Relaxed structures: Fm-3m MgS(100) on P-3m1 Ag2BaS2(0001)

6 cells of MgS(100) on 5 of Ag2BaS2(0001), with [01-1] along [1-100]; the film is strained by +2.9% and −1.0% in the plane and −0.4% along its normal. The learned potential PET-MAD placed the film on the substrate, for up to three pairs of terminations. DFT then relaxed up to 6 Å on each side of the interface, with the rest of the substrate held and the rest of the film rigid, and the same atoms of each slab alone.

The interface (40 Ag, 20 Ba, 42 Mg and 82 S atoms), relaxed in r2SCAN+rVV10:
184
Lattice="0 7.5389 0 -10.8815 -3.7695 0 0 0 60.48" pbc="T T F"
Ag -8.704 -2.514 7.93
Ag -10.88 1.256 7.93
Ag -6.527 1.256 7.93
Ag -2.175 1.256 7.93
Ag -4.351 5.025 7.93
S -10.88 -1.257 8.403
S -6.527 -1.257 8.403
S -8.704 2.513 8.403
S -4.351 2.513 8.403
S -2.175 6.282 8.403
Ba -10.879 -3.769 10.332
Ba -8.703 0 10.332
Ba -4.35 0 10.332
Ba -6.527 3.77 10.332
Ba -2.174 3.77 10.332
S -8.703 -2.514 12.175
S -10.879 1.255 12.175
S -6.526 1.255 12.175
S -2.174 1.255 12.175
S -4.35 5.025 12.175
Ag -6.529 -1.256 13.059
Ag -8.705 2.513 13.059
Ag -4.353 2.513 13.059
Ag 0 2.513 13.059
Ag -2.176 6.282 13.059
Ag -8.705 -2.513 14.839
Ag -6.529 1.257 14.839
Ag -2.176 1.256 14.839
Ag -4.353 5.026 14.839
Ag 0 5.026 14.839
S -6.529 -1.256 15.707
S -8.705 2.513 15.707
S -4.353 2.513 15.707
S 0 2.513 15.707
S -2.176 6.282 15.707
Ba -8.705 0 17.55
Ba -4.353 0 17.55
Ba 0 0 17.55
Ba -6.529 3.769 17.55
Ba -2.176 3.769 17.55
S -8.705 -2.513 19.394
S -6.529 1.257 19.394
S -2.176 1.256 19.394
S -4.353 5.026 19.394
S 0 5.026 19.394
Ag -6.529 -1.256 20.262
Ag -8.705 2.513 20.262
Ag -4.353 2.513 20.262
Ag 0 2.513 20.262
Ag -2.176 6.282 20.262
Ag -8.705 -2.513 22.042
Ag -6.529 1.257 22.042
Ag -2.176 1.256 22.042
Ag -4.353 5.026 22.042
Ag 0 5.026 22.042
S -6.529 -1.256 22.91
S -8.705 2.513 22.91
S -4.353 2.513 22.91
S 0 2.513 22.91
S -2.176 6.282 22.91
Ba -8.705 0 24.753
Ba -4.353 0 24.753
Ba 0 0 24.753
Ba -6.529 3.769 24.753
Ba -2.176 3.769 24.753
S -8.705 -2.513 26.596
S -6.529 1.257 26.596
S -2.176 1.256 26.596
S -4.353 5.026 26.596
S 0 5.026 26.596
Ag -6.529 -1.256 27.465
Ag -8.705 2.513 27.465
Ag -4.353 2.513 27.465
Ag 0 2.513 27.465
Ag -2.176 6.282 27.465
Ag -8.705 -2.513 29.245
Ag -6.529 1.257 29.245
Ag -2.176 1.256 29.245
Ag -4.353 5.026 29.245
Ag 0 5.026 29.245
S -6.536 -1.256 30.111
S -8.704 2.517 30.11
S -4.344 2.513 30.112
S -0.001 2.508 30.115
S -2.177 6.286 30.11
Ba -8.718 0.011 31.963
Ba -4.37 -0.004 31.958
Ba -10.88 3.762 31.962
Ba -6.509 3.767 31.957
Ba -2.165 3.782 31.966
S -8.671 -2.5 33.776
S -2.205 1.273 33.775
S -6.58 1.238 33.862
S -4.302 5.007 33.883
S -0.003 5.008 33.997
Ag -10.879 -1.305 34.538
Ag -6.529 -1.286 34.54
Ag -4.359 2.478 34.542
Ag -8.679 2.555 34.478
Ag -2.197 6.332 34.472
Mg -0.031 4.839 36.858
S -9.111 -0.818 36.964
S -5.478 -0.828 36.964
Mg -7.255 1.052 36.979
S -5.468 2.939 36.96
S -9.102 2.96 37.013
S -1.836 2.955 36.967
Mg -3.69 4.823 36.959
S -1.844 6.731 37.016
Mg -3.612 1.054 37.101
Mg -7.335 4.823 37.092
Mg -0.036 1.051 37.154
Mg -9.114 -0.799 39.554
Mg -5.484 -0.836 39.576
S -3.657 1.05 39.599
S -7.277 1.056 39.57
S -0.032 1.051 39.621
Mg -9.098 2.91 39.6
Mg -5.46 2.937 39.573
Mg -1.835 2.974 39.553
S -7.29 4.819 39.596
S -3.67 4.826 39.567
S -0.032 4.836 39.567
Mg -1.848 6.678 39.601
S -9.1 -0.829 42.168
S -5.473 -0.829 42.168
Mg -7.287 1.055 42.168
Mg -3.659 1.055 42.168
Mg -0.032 1.055 42.168
S -9.1 2.94 42.168
S -5.473 2.94 42.168
S -1.846 2.94 42.168
Mg -7.287 4.825 42.168
Mg -3.659 4.825 42.168
Mg -0.032 4.825 42.168
S -1.846 6.71 42.168
Mg -9.1 -0.829 44.749
Mg -5.473 -0.829 44.749
S -7.287 1.055 44.749
S -3.659 1.055 44.749
S -0.032 1.055 44.749
Mg -9.1 2.94 44.749
Mg -5.473 2.94 44.749
Mg -1.846 2.94 44.749
S -7.287 4.825 44.749
S -3.659 4.825 44.749
S -0.032 4.825 44.749
Mg -1.846 6.71 44.749
S -9.1 -0.829 47.33
S -5.473 -0.829 47.33
Mg -7.287 1.055 47.33
Mg -3.659 1.055 47.33
Mg -0.032 1.055 47.33
S -9.1 2.94 47.33
S -5.473 2.94 47.33
S -1.846 2.94 47.33
Mg -7.287 4.825 47.33
Mg -3.659 4.825 47.33
Mg -0.032 4.825 47.33
S -1.846 6.71 47.33
S -7.288 1.052 49.879
S -3.66 1.052 49.879
S -0.033 1.052 49.879
S -7.288 4.821 49.879
S -3.66 4.821 49.879
S -0.033 4.821 49.879
Mg -9.1 -0.83 49.956
Mg -5.473 -0.83 49.956
Mg -9.1 2.94 49.956
Mg -5.473 2.94 49.956
Mg -1.846 2.94 49.956
Mg -1.846 6.709 49.956
Mg -7.29 1.055 52.375
Mg -3.663 1.055 52.375
Mg -0.035 1.055 52.375
Mg -7.29 4.825 52.375
Mg -3.663 4.825 52.375
Mg -0.035 4.825 52.375
S -9.102 -0.833 52.555
S -5.475 -0.833 52.555
S -9.102 2.936 52.555
S -5.475 2.936 52.555
S -1.847 2.936 52.555
S -1.847 6.706 52.555

The strained slab of Fm-3m MgS(100) alone (42 Mg and 42 S atoms), relaxed in r2SCAN+rVV10:
84
Lattice="0 7.5389 0 -10.8815 -3.7695 0 0 0 28.8" pbc="T T F"
S -9.1 -0.83 6.578
S -5.473 -0.83 6.578
S -9.1 2.939 6.578
S -5.473 2.939 6.578
S -1.846 2.939 6.578
S -1.846 6.709 6.578
Mg -7.287 1.056 6.763
Mg -3.66 1.056 6.763
Mg -0.033 1.056 6.763
Mg -7.287 4.826 6.763
Mg -3.66 4.826 6.763
Mg -0.033 4.826 6.763
Mg -9.099 -0.827 9.192
Mg -5.472 -0.827 9.192
Mg -9.099 2.942 9.192
Mg -5.472 2.942 9.192
Mg -1.845 2.942 9.192
Mg -1.845 6.712 9.192
S -7.286 1.057 9.256
S -3.658 1.057 9.256
S -0.031 1.057 9.256
S -7.286 4.826 9.256
S -3.658 4.827 9.256
S -0.031 4.827 9.256
S -9.098 -0.824 11.819
S -5.47 -0.824 11.819
Mg -7.284 1.061 11.819
Mg -3.657 1.061 11.819
Mg -0.03 1.061 11.819
S -9.098 2.946 11.819
S -5.47 2.946 11.819
S -1.843 2.946 11.819
Mg -7.284 4.83 11.819
Mg -3.657 4.83 11.819
Mg -0.03 4.83 11.819
S -1.843 6.715 11.819
Mg -9.098 -0.824 14.4
Mg -5.47 -0.824 14.4
S -7.284 1.061 14.4
S -3.657 1.061 14.4
S -0.03 1.061 14.4
Mg -9.098 2.946 14.4
Mg -5.47 2.946 14.4
Mg -1.843 2.946 14.4
S -7.284 4.83 14.4
S -3.657 4.83 14.4
S -0.03 4.83 14.4
Mg -1.843 6.715 14.4
S -9.098 -0.824 16.981
S -5.47 -0.824 16.981
Mg -7.284 1.061 16.981
Mg -3.657 1.061 16.981
Mg -0.03 1.061 16.981
S -9.098 2.946 16.981
S -5.47 2.946 16.981
S -1.843 2.946 16.981
Mg -7.284 4.83 16.981
Mg -3.657 4.83 16.981
Mg -0.03 4.83 16.981
S -1.843 6.715 16.981
S -7.285 1.057 19.53
S -3.658 1.057 19.53
S -0.031 1.058 19.53
S -7.285 4.827 19.53
S -3.658 4.827 19.53
S -0.031 4.827 19.53
Mg -9.097 -0.824 19.607
Mg -5.47 -0.824 19.607
Mg -9.097 2.945 19.607
Mg -5.47 2.945 19.607
Mg -1.843 2.945 19.607
Mg -1.843 6.715 19.607
Mg -7.287 1.061 22.026
Mg -3.66 1.061 22.026
Mg -0.033 1.061 22.026
Mg -7.287 4.83 22.026
Mg -3.66 4.83 22.026
Mg -0.033 4.83 22.026
S -9.099 -0.828 22.206
S -5.472 -0.828 22.206
S -9.099 2.942 22.206
S -5.472 2.942 22.206
S -1.845 2.942 22.206
S -1.845 6.711 22.206
